Relaxed structures: P4/mmm FePd(001) on Fm-3m MgO(100)

5 cells of FePd(001) on 4 of MgO(100), with [2-10] along [011]; the film is strained by −2.0% and −2.0% in the plane and +2.2% along its normal. The learned potential PET-MAD placed the film on the substrate, for up to three pairs of terminations. DFT then relaxed up to 6 Å on each side of the interface, with the rest of the substrate held and the rest of the film rigid, and the same atoms of each slab alone.

The interface (20 Fe, 36 Mg, 36 O and 20 Pd atoms), relaxed in r2SCAN+rVV10:
112
Lattice="5.9181 0 0 0 5.9181 0 0 0 46.08" pbc="T T F"
Mg 2.956 0 6.646
Mg 5.915 0 6.646
O 1.477 1.479 6.63
O 4.436 1.479 6.63
Mg 2.956 2.959 6.646
Mg 5.915 2.959 6.646
O 1.477 4.438 6.63
O 4.436 4.438 6.63
Mg 1.477 1.479 8.734
Mg 4.436 1.479 8.734
Mg 1.477 4.438 8.734
Mg 4.436 4.438 8.734
O 2.956 -0.001 8.753
O 5.915 -0.001 8.753
O 2.956 2.958 8.753
O 5.915 2.958 8.753
Mg 2.957 0 10.829
Mg 5.916 0 10.829
O 1.478 1.479 10.846
O 4.437 1.479 10.846
Mg 2.957 2.959 10.829
Mg 5.916 2.959 10.829
O 1.478 4.438 10.846
O 4.437 4.438 10.846
O 0 0 12.929
O 2.959 0 12.929
Mg 1.48 1.48 12.929
Mg 4.439 1.48 12.929
O 0 2.959 12.929
O 2.959 2.959 12.929
Mg 1.48 4.439 12.929
Mg 4.439 4.439 12.929
Mg 0 0 15.021
Mg 2.959 0 15.021
O 1.48 1.48 15.021
O 4.439 1.48 15.021
Mg 0 2.959 15.021
Mg 2.959 2.959 15.021
O 1.48 4.439 15.021
O 4.439 4.439 15.021
O 0 0 17.114
O 2.959 0 17.114
Mg 1.48 1.48 17.114
Mg 4.439 1.48 17.114
O 0 2.959 17.114
O 2.959 2.959 17.114
Mg 1.48 4.439 17.114
Mg 4.439 4.439 17.114
Mg 0.001 0 19.215
Mg 2.958 0 19.215
O 1.48 1.479 19.214
O 4.438 1.479 19.216
Mg 0 2.958 19.215
Mg 2.958 2.958 19.215
O 1.479 4.438 19.216
O 4.438 4.438 19.219
O 0.005 0.003 21.321
O 2.955 0.005 21.321
Mg 1.48 1.48 21.316
Mg 4.439 1.479 21.32
O 0.004 2.953 21.321
O 2.954 2.955 21.321
Mg 1.478 4.438 21.32
Mg 4.438 4.437 21.318
Mg 2.975 0.007 23.429
O 4.442 1.478 23.427
Mg 2.952 2.976 23.432
Mg 5.901 2.951 23.433
O 1.475 4.438 23.429
O 4.436 4.436 23.401
Mg 0.007 5.901 23.429
O 1.483 1.482 23.474
Pd 1.565 1.586 26.005
Pd 0.396 3.983 26.132
Pd 5.096 0.419 26.155
Pd 3.954 2.778 26.154
Pd 2.753 5.126 26.177
Fe 3.298 1.018 27.97
Fe 5.757 2.186 27.966
Fe 2.146 3.319 27.967
Fe 4.545 4.551 27.979
Fe 0.977 5.778 27.969
Pd 5.117 0.413 29.873
Pd 1.569 1.594 29.904
Pd 3.939 2.778 29.873
Pd 0.388 3.965 29.878
Pd 2.752 5.142 29.867
Fe 3.345 1.003 31.775
Fe 5.712 2.186 31.775
Fe 2.161 3.37 31.775
Fe 4.528 4.554 31.775
Fe 0.977 5.737 31.775
Pd 5.12 0.411 33.676
Pd 1.569 1.595 33.676
Pd 3.937 2.778 33.676
Pd 0.386 3.962 33.676
Pd 2.753 5.146 33.676
Fe 3.345 1.003 35.577
Fe 5.712 2.186 35.577
Fe 2.161 3.37 35.577
Fe 4.528 4.554 35.577
Fe 0.977 5.737 35.577
Pd 5.12 0.411 37.478
Pd 1.569 1.595 37.478
Pd 3.937 2.778 37.478
Pd 0.386 3.962 37.478
Pd 2.753 5.146 37.478
Fe 3.345 1.003 39.38
Fe 5.712 2.186 39.38
Fe 2.161 3.37 39.38
Fe 4.528 4.554 39.38
Fe 0.977 5.737 39.38

The strained slab of P4/mmm FePd(001) alone (20 Fe and 20 Pd atoms), relaxed in r2SCAN+rVV10:
40
Lattice="5.9181 0 0 0 5.9181 0 0 0 26.88" pbc="T T F"
Pd 5.12 0.408 6.844
Pd 1.569 1.592 6.844
Pd 3.937 2.775 6.844
Pd 0.386 3.959 6.844
Pd 2.753 5.143 6.844
Fe 3.345 1 8.678
Fe 5.712 2.184 8.678
Fe 2.161 3.367 8.678
Fe 4.528 4.551 8.678
Fe 0.977 5.735 8.678
Pd 5.12 0.408 10.589
Pd 1.569 1.592 10.589
Pd 3.937 2.775 10.589
Pd 0.386 3.959 10.589
Pd 2.753 5.143 10.589
Fe 3.345 1 12.489
Fe 5.712 2.184 12.489
Fe 2.161 3.367 12.489
Fe 4.528 4.551 12.489
Fe 0.977 5.734 12.489
Pd 5.12 0.408 14.39
Pd 1.569 1.592 14.39
Pd 3.937 2.775 14.39
Pd 0.386 3.959 14.39
Pd 2.753 5.143 14.39
Fe 3.345 1 16.292
Fe 5.712 2.184 16.292
Fe 2.161 3.367 16.292
Fe 4.528 4.551 16.292
Fe 0.977 5.734 16.292
Pd 5.12 0.408 18.193
Pd 1.569 1.592 18.193
Pd 3.937 2.775 18.193
Pd 0.386 3.959 18.193
Pd 2.753 5.143 18.193
Fe 3.345 1 20.094
Fe 5.712 2.184 20.094
Fe 2.161 3.367 20.094
Fe 4.528 4.551 20.094
Fe 0.977 5.734 20.094

The interface (20 Fe, 36 Mg, 36 O and 20 Pd atoms), relaxed in r2SCAN+rVV10:
112
Lattice="5.9181 0 0 0 5.9181 0 0 0 46.08" pbc="T T F"
Mg 2.956 0 6.719
Mg 5.915 0 6.719
O 1.477 1.479 6.703
O 4.436 1.479 6.703
Mg 2.956 2.959 6.719
Mg 5.915 2.959 6.719
O 1.477 4.438 6.703
O 4.436 4.438 6.703
O 2.956 -0.001 8.826
O 5.915 -0.001 8.826
Mg 1.477 1.479 8.807
Mg 4.436 1.479 8.807
O 2.956 2.958 8.826
O 5.915 2.958 8.826
Mg 1.477 4.438 8.807
Mg 4.436 4.438 8.807
Mg 2.957 0 10.902
Mg 5.916 0 10.902
O 1.478 1.479 10.919
O 4.437 1.479 10.919
Mg 2.957 2.959 10.902
Mg 5.916 2.959 10.902
O 1.478 4.438 10.919
O 4.437 4.438 10.919
O 0 0 13.002
O 2.959 0 13.002
Mg 1.48 1.48 13.002
Mg 4.439 1.48 13.002
O 0 2.959 13.002
O 2.959 2.959 13.002
Mg 1.48 4.439 13.002
Mg 4.439 4.439 13.002
Mg 0 0 15.094
Mg 2.959 0 15.094
O 1.48 1.48 15.094
O 4.439 1.48 15.094
Mg 0 2.959 15.094
Mg 2.959 2.959 15.094
O 1.48 4.439 15.094
O 4.439 4.439 15.094
O 0 0 17.186
O 2.959 0 17.186
Mg 1.48 1.48 17.186
Mg 4.439 1.48 17.186
O 0 2.959 17.186
O 2.959 2.959 17.186
Mg 1.48 4.439 17.186
Mg 4.439 4.439 17.186
O 1.479 1.479 19.287
O 4.438 1.479 19.296
Mg 0.002 2.96 19.287
Mg 2.956 2.96 19.287
O 1.479 4.437 19.278
O 4.438 4.437 19.288
Mg 0.002 5.914 19.287
Mg 2.955 5.915 19.287
Mg 1.473 1.476 21.395
Mg 4.436 1.477 21.379
O 0.014 2.968 21.396
O 2.944 2.97 21.393
Mg 1.481 4.436 21.373
Mg 4.441 4.438 21.393
O 0.013 5.902 21.387
O 2.942 5.905 21.387
O 4.416 1.475 23.413
Mg 2.962 0.043 23.501
O 1.452 1.458 23.493
Mg 5.909 2.913 23.523
Mg 3.001 2.96 23.501
O 4.456 4.447 23.473
Mg 5.88 5.912 23.504
O 1.516 4.436 23.652
Fe 1.669 4.406 25.741
Fe 0.731 1.149 26.032
Fe 4.272 5.664 26.095
Fe 3.03 2.141 26.211
Fe 5.287 3.367 26.237
Pd 2.4 0.363 27.925
Pd 4.787 1.557 27.987
Pd 1.227 2.769 27.983
Pd 3.563 3.953 27.99
Pd 0.059 5.133 27.952
Fe 0.646 0.989 29.879
Fe 2.999 2.143 29.87
Fe 5.356 3.358 29.87
Fe 1.804 4.532 29.896
Fe 4.188 5.713 29.882
Pd 2.406 0.387 31.775
Pd 4.774 1.57 31.775
Pd 1.223 2.754 31.775
Pd 3.59 3.938 31.775
Pd 0.039 5.121 31.775
Fe 0.631 0.979 33.676
Fe 2.998 2.162 33.676
Fe 5.365 3.346 33.676
Fe 1.815 4.529 33.676
Fe 4.182 5.713 33.676
Pd 2.406 0.387 35.577
Pd 4.774 1.57 35.577
Pd 1.223 2.754 35.577
Pd 3.59 3.938 35.577
Pd 0.039 5.121 35.577
Fe 0.631 0.979 37.478
Fe 2.998 2.162 37.478
Fe 5.365 3.346 37.478
Fe 1.815 4.529 37.478
Fe 4.182 5.713 37.478
Pd 2.406 0.387 39.38
Pd 4.774 1.57 39.38
Pd 1.223 2.754 39.38
Pd 3.59 3.938 39.38
Pd 0.039 5.121 39.38

The strained slab of P4/mmm FePd(001) alone (20 Fe and 20 Pd atoms), relaxed in r2SCAN+rVV10:
40
Lattice="5.9181 0 0 0 5.9181 0 0 0 26.88" pbc="T T F"
Fe 0.472 0.927 6.796
Fe 2.839 2.11 6.796
Fe 5.206 3.294 6.796
Fe 1.655 4.478 6.796
Fe 4.022 5.661 6.796
Pd 2.247 0.335 8.677
Pd 4.614 1.518 8.677
Pd 1.063 2.702 8.677
Pd 3.431 3.886 8.677
Pd 5.798 5.069 8.677
Fe 0.472 0.927 10.592
Fe 2.839 2.11 10.592
Fe 5.206 3.294 10.592
Fe 1.655 4.478 10.592
Fe 4.022 5.661 10.592
Pd 2.247 0.335 12.489
Pd 4.614 1.518 12.489
Pd 1.063 2.702 12.489
Pd 3.431 3.886 12.489
Pd 5.798 5.069 12.489
Fe 0.472 0.927 14.39
Fe 2.839 2.11 14.39
Fe 5.206 3.294 14.39
Fe 1.655 4.478 14.39
Fe 4.022 5.661 14.39
Pd 2.247 0.335 16.292
Pd 4.614 1.518 16.292
Pd 1.063 2.702 16.292
Pd 3.431 3.886 16.292
Pd 5.798 5.069 16.292
Fe 0.472 0.927 18.193
Fe 2.839 2.11 18.193
Fe 5.206 3.294 18.193
Fe 1.655 4.478 18.193
Fe 4.022 5.661 18.193
Pd 2.247 0.335 20.094
Pd 4.614 1.518 20.094
Pd 1.063 2.702 20.094
Pd 3.431 3.886 20.094
Pd 5.798 5.069 20.094
